Relaxed structures from a DFT study of MoCl5 adsorbed on amorphous SiO2 with 4.1 F per nm²

They can include metastable forms and reference structures, such as a clean host or a free molecule. Learned potentials proposed many of the starting structures, and made any amorphous part.

A slab (Cl5F6H6MoO54Si29, net moment 1 μB), relaxed in r2SCAN+rVV10 with the first 34 atoms held:
101
Lattice="12.0481 0 0 -0.1842 12.0409 0 0 0 31" pbc="T T F"
H 6.495 8.504 5
H 1.397 2.37 5.221
H 5.891 4.253 5.189
H 11.44 11.547 5.236
O 0.269 11.591 5.618
O 0.771 2.226 5.933
O 8.161 3.645 6.092
H 10.633 4.226 6.212
Si 6.606 3.958 6.436
Si 6.571 8.685 6.449
Si 0.771 0.764 6.654
O 7.192 10.182 6.744
H 2.94 4.14 6.884
Si 9.444 3.98 7.027
O 5.941 2.668 7.147
O 7.549 7.546 7.092
O 5.076 8.57 7.086
O 2.237 0.405 7.21
O 6.488 5.182 7.481
O 9.145 0.083 7.704
O 11.695 0.874 7.784
O 9.067 5.368 7.81
O 3.884 10.753 7.875
O 9.703 2.679 7.951
Si 7.654 6.183 7.968
Si 7.948 10.878 8
Si 3.326 0.06 8.346
Si 10.2 1.178 8.301
Si 4.285 9.267 8.312
O 8.806 9.659 8.647
O 2.967 8.441 8.835
O 6.863 11.426 9.101
O 5.329 9.28 9.562
O 2.308 11.819 9.685
Si 3.014 4.295 8.33
O 3.007 5.89 8.468
O 4.471 1.164 8.659
Si 5.36 2.515 8.662
O 4.385 3.749 8.989
O 1.807 3.585 9.148
O 7.302 6.457 9.517
Si 2.85 7.024 9.575
O 6.538 2.621 9.784
O 10.35 1.097 9.901
Si 9.183 9.476 10.222
O 1.408 6.795 10.289
O 10.663 10.015 10.498
O 11.74 3.281 10.553
O 4.131 7.038 10.581
O 9.051 3.181 10.749
Si 1.309 3.31 10.669
O 9.004 7.959 10.736
Si 7.102 11.492 10.71
Si 10.463 2.366 10.91
Si 4.969 8.401 10.925
Si 7.619 2.441 10.974
Si 7.657 7.084 10.954
Si 2.002 0.285 11.136
O 7.961 0.866 11.054
O 8.147 10.346 11.099
O 1.961 1.918 11.215
O 0.318 11.807 11.347
O 6.406 7.958 11.521
O 1.717 4.574 11.632
Si 1.189 6.114 11.749
O 5.851 11.355 11.733
Si 11.414 10.601 11.802
O 3.994 9.263 11.878
O 7.969 5.917 12.021
O 11.72 6.095 12.349
O 0.231 9.344 12.336
O 2.743 11.611 12.258
O 10.727 1.827 12.399
O 7.116 2.808 12.474
O 1.931 7.182 12.737
O 10.367 11.25 12.875
Si 3.355 10.281 12.967
Cl 4.716 5.059 13.13
Si 1.138 8.477 13.365
Si 5.898 11.377 13.377
Si 10.277 0.706 13.459
F 9.253 4.234 13.512
Si 8.573 5.656 13.476
Si 7.386 1.914 13.813
O 6.203 0.832 13.938
O 8.754 1.053 13.855
Si 11.294 6.496 13.88
O 9.699 6.732 13.89
O 2.261 9.506 13.885
F 7.115 10.505 13.857
O 4.538 10.757 13.944
O 0.061 7.806 14.388
F 7.442 5.683 14.558
F 11.158 0.854 14.749
F 11.627 5.295 14.837
F 7.318 2.882 15.043
Cl 4.858 7.552 15.084
Mo 4.402 5.297 15.349
Cl 3.812 3.065 15.393
Cl 2.347 5.829 16.026
Cl 5.8 5.073 17.048

A slab (Cl5F6H6MoO54Si29, net moment 1 μB), relaxed in r2SCAN+rVV10 with the first 34 atoms held:
101
Lattice="12.0481 0 0 -0.1842 12.0409 0 0 0 31" pbc="T T F"
H 6.495 8.504 5
H 1.397 2.37 5.221
H 5.891 4.253 5.189
H 11.44 11.547 5.236
O 0.269 11.591 5.618
O 0.771 2.226 5.933
O 8.161 3.645 6.092
H 10.633 4.226 6.212
Si 6.606 3.958 6.436
Si 6.571 8.685 6.449
Si 0.771 0.764 6.654
O 7.192 10.182 6.744
H 2.94 4.14 6.884
Si 9.444 3.98 7.027
O 5.941 2.668 7.147
O 7.549 7.546 7.092
O 5.076 8.57 7.086
O 2.237 0.405 7.21
O 6.488 5.182 7.481
O 9.145 0.083 7.704
O 11.695 0.874 7.784
O 9.067 5.368 7.81
O 3.884 10.753 7.875
O 9.703 2.679 7.951
Si 7.654 6.183 7.968
Si 7.948 10.878 8
Si 3.326 0.06 8.346
Si 10.2 1.178 8.301
Si 4.285 9.267 8.312
O 8.806 9.659 8.647
O 2.967 8.441 8.835
O 6.863 11.426 9.101
O 5.329 9.28 9.562
O 2.308 11.819 9.685
Si 3.014 4.296 8.33
O 3.01 5.891 8.467
O 4.47 1.164 8.659
Si 5.36 2.515 8.662
O 4.384 3.748 8.989
O 1.806 3.589 9.148
O 7.304 6.457 9.517
Si 2.852 7.024 9.575
O 6.537 2.622 9.786
O 10.349 1.095 9.901
Si 9.18 9.476 10.222
O 1.41 6.797 10.287
O 11.738 3.28 10.549
O 10.661 10.013 10.496
O 4.131 7.038 10.583
O 9.051 3.181 10.748
Si 1.307 3.311 10.667
O 9.004 7.959 10.738
Si 7.102 11.494 10.71
Si 10.462 2.366 10.91
Si 4.97 8.4 10.926
Si 7.618 2.443 10.976
Si 7.657 7.082 10.955
Si 2 0.287 11.134
O 7.96 0.868 11.053
O 8.146 10.347 11.099
O 1.961 1.919 11.213
O 0.312 11.813 11.338
O 6.407 7.958 11.521
O 1.71 4.575 11.633
Si 1.186 6.115 11.745
O 5.85 11.361 11.735
Si 11.414 10.604 11.795
O 3.995 9.267 11.876
O 7.97 5.915 12.022
O 11.714 6.104 12.339
O 0.24 9.351 12.327
O 2.733 11.608 12.26
O 10.727 1.826 12.397
O 7.12 2.812 12.477
O 1.927 7.179 12.739
O 10.37 11.248 12.873
Si 3.354 10.281 12.966
Cl 4.631 5.05 13.241
Si 1.137 8.481 13.357
Si 5.896 11.386 13.379
Si 10.277 0.704 13.456
F 9.277 4.226 13.49
Si 8.576 5.639 13.474
O 8.752 1.044 13.847
Si 7.391 1.917 13.816
O 6.201 0.841 13.94
Si 11.292 6.501 13.871
O 9.697 6.72 13.897
O 2.266 9.498 13.888
F 7.109 10.511 13.86
O 4.533 10.766 13.944
O 0.055 7.814 14.38
F 7.45 5.641 14.556
F 11.157 0.854 14.747
F 11.655 5.303 14.825
F 7.344 2.879 15.049
Cl 5.021 7.61 15.015
Mo 4.318 5.457 15.448
Cl 4.076 3.182 15.679
Cl 2.295 5.994 16.106
Cl 5.78 5.389 17.149

A slab (Cl5F6H6MoO54Si29, net moment 1 μB), relaxed in r2SCAN+rVV10 with the first 34 atoms held:
101
Lattice="12.0481 0 0 -0.1842 12.0409 0 0 0 31" pbc="T T F"
H 6.495 8.504 5
H 1.397 2.37 5.221
H 5.891 4.253 5.189
H 11.44 11.547 5.236
O 0.269 11.591 5.618
O 0.771 2.226 5.933
O 8.161 3.645 6.092
H 10.633 4.226 6.212
Si 6.606 3.958 6.436
Si 6.571 8.685 6.449
Si 0.771 0.764 6.654
O 7.192 10.182 6.744
H 2.94 4.14 6.884
Si 9.444 3.98 7.027
O 5.941 2.668 7.147
O 7.549 7.546 7.092
O 5.076 8.57 7.086
O 2.237 0.405 7.21
O 6.488 5.182 7.481
O 9.145 0.083 7.704
O 11.695 0.874 7.784
O 9.067 5.368 7.81
O 3.884 10.753 7.875
O 9.703 2.679 7.951
Si 7.654 6.183 7.968
Si 7.948 10.878 8
Si 3.326 0.06 8.346
Si 10.2 1.178 8.301
Si 4.285 9.267 8.312
O 8.806 9.659 8.647
O 2.967 8.441 8.835
O 6.863 11.426 9.101
O 5.329 9.28 9.562
O 2.308 11.819 9.685
Si 3.013 4.298 8.33
O 3.015 5.894 8.469
O 4.471 1.163 8.659
Si 5.359 2.515 8.661
O 4.381 3.746 8.988
O 1.802 3.595 9.147
O 7.312 6.452 9.522
Si 2.846 7.024 9.578
O 6.535 2.621 9.785
O 10.345 1.099 9.902
Si 9.181 9.476 10.223
O 1.4 6.79 10.28
O 10.662 10.015 10.496
O 11.736 3.281 10.552
O 4.123 7.038 10.593
Si 1.305 3.317 10.667
O 9.004 7.961 10.743
Si 7.101 11.494 10.708
O 9.045 3.182 10.753
Si 10.458 2.368 10.912
Si 4.966 8.403 10.92
Si 7.612 2.443 10.979
Si 7.66 7.081 10.962
Si 1.997 0.293 11.131
O 7.956 0.869 11.057
O 8.147 10.349 11.099
O 1.964 1.925 11.21
O 0.307 11.826 11.333
O 6.404 7.961 11.513
O 1.712 4.579 11.634
Si 1.172 6.116 11.745
O 5.844 11.357 11.726
Si 11.415 10.612 11.794
O 3.983 9.277 11.856
O 7.962 5.929 12.048
O 11.704 6.098 12.347
O 0.256 9.373 12.325
O 2.728 11.618 12.265
O 10.721 1.829 12.4
O 7.102 2.809 12.478
O 1.912 7.19 12.725
O 10.367 11.252 12.871
Si 3.347 10.283 12.956
Si 1.131 8.483 13.36
Si 5.897 11.377 13.369
Si 10.269 0.705 13.456
F 9.256 4.21 13.493
Si 8.564 5.629 13.501
O 8.742 1.042 13.844
Si 7.38 1.91 13.815
F 7.123 10.515 13.839
O 6.187 0.832 13.933
Si 11.298 6.492 13.888
O 9.698 6.69 13.933
O 2.273 9.495 13.89
O 4.541 10.74 13.936
Cl 4.793 7.11 14.227
O 0.033 7.832 14.369
F 7.431 5.61 14.573
F 11.144 0.855 14.75
F 11.704 5.308 14.836
F 7.315 2.857 15.057
Cl 2.519 6.6 16.372
Mo 4.639 7.529 16.42
Cl 6.769 8.405 16.369
Cl 3.815 9.452 17.168
Cl 5.328 5.903 17.775
